Relaxed point defects in HfZr3C2 (P-3m1)

Each is one defect in a periodic cell, named by the atoms that it adds and removes. Nearby atoms may have rearranged, and its site needn't be the most stable one. Unless it was free, the lattice is the bulk crystal's, which may come from another functional.

Si in place of one C atom (C23Hf12SiZr36), relaxed in r2SCAN:
72
Lattice="0 0 -10.8415 0 -11.467 0 -9.9307 5.7335 0" pbc="T T T"
Hf 0 -7.652 -9.618
Zr -3.33 -7.634 -9.557
Zr -4.946 -4.766 -9.557
Zr -1.655 -4.8 -9.557
Zr -6.601 -1.901 -9.557
Hf -3.303 -1.907 -9.618
Zr -8.276 0.933 -9.557
Zr -4.984 0.967 -9.557
Hf -6.627 3.826 -9.618
Zr -8.118 -4.687 -9.459
Zr 0 -2.093 -9.459
Zr -1.813 1.047 -9.459
Zr 0 -9.553 -6.703
Zr -4.969 -6.685 -6.704
Zr -1.657 -6.694 -6.704
Hf -6.613 -3.818 -6.651
Zr -3.305 -3.822 -6.704
Hf 0 -3.831 -6.651
Zr -8.274 -0.961 -6.704
Zr -4.962 -0.951 -6.704
Zr -1.657 -0.957 -6.703
Zr -6.626 1.912 -6.704
Hf -3.318 1.916 -6.651
Zr -8.273 4.777 -6.703
C -1.654 -8.601 -5.421
C -6.622 -5.734 -5.421
C -3.31 -5.734 -5.421
C 0 -5.734 -5.421
C -8.276 -2.868 -5.421
C -4.965 -2.867 -5.421
C -1.654 -2.866 -5.421
C -6.62 0 -5.421
C -3.309 0 -5.421
C 0 0 -5.421
C -8.276 2.868 -5.421
C -4.965 2.867 -5.421
Hf 0 -7.636 -4.19
Hf -3.318 -1.916 -4.19
Hf -6.613 3.818 -4.19
Zr -3.305 -7.646 -4.138
Zr -8.273 -4.777 -4.138
Zr -4.969 -4.782 -4.138
Zr -1.657 -4.773 -4.138
Zr -6.626 -1.912 -4.138
Zr 0 -1.914 -4.138
Zr -8.274 0.961 -4.138
Zr -4.962 0.951 -4.138
Zr -1.657 0.957 -4.138
Zr 0 -9.374 -1.383
Zr -1.813 -1.047 -1.383
Zr -8.118 4.687 -1.383
Zr -4.946 -6.701 -1.284
Zr -1.655 -6.667 -1.284
Zr -3.33 -3.833 -1.284
Zr -4.984 -0.967 -1.284
Zr -8.276 -0.933 -1.284
Zr -6.601 1.901 -1.284
Hf -6.627 -3.826 -1.223
Hf 0 -3.815 -1.223
Hf -3.303 1.907 -1.223
C -1.674 -8.568 0
C -6.583 -5.734 0
C -3.31 -5.734 0
C 0 -5.734 0
C -4.965 -2.867 0
C -1.674 -2.899 0
C -8.257 -2.835 0
C -6.62 0 0
C -3.347 0 0
Si 0 0 0
C -8.257 2.835 0
C -4.965 2.867 0
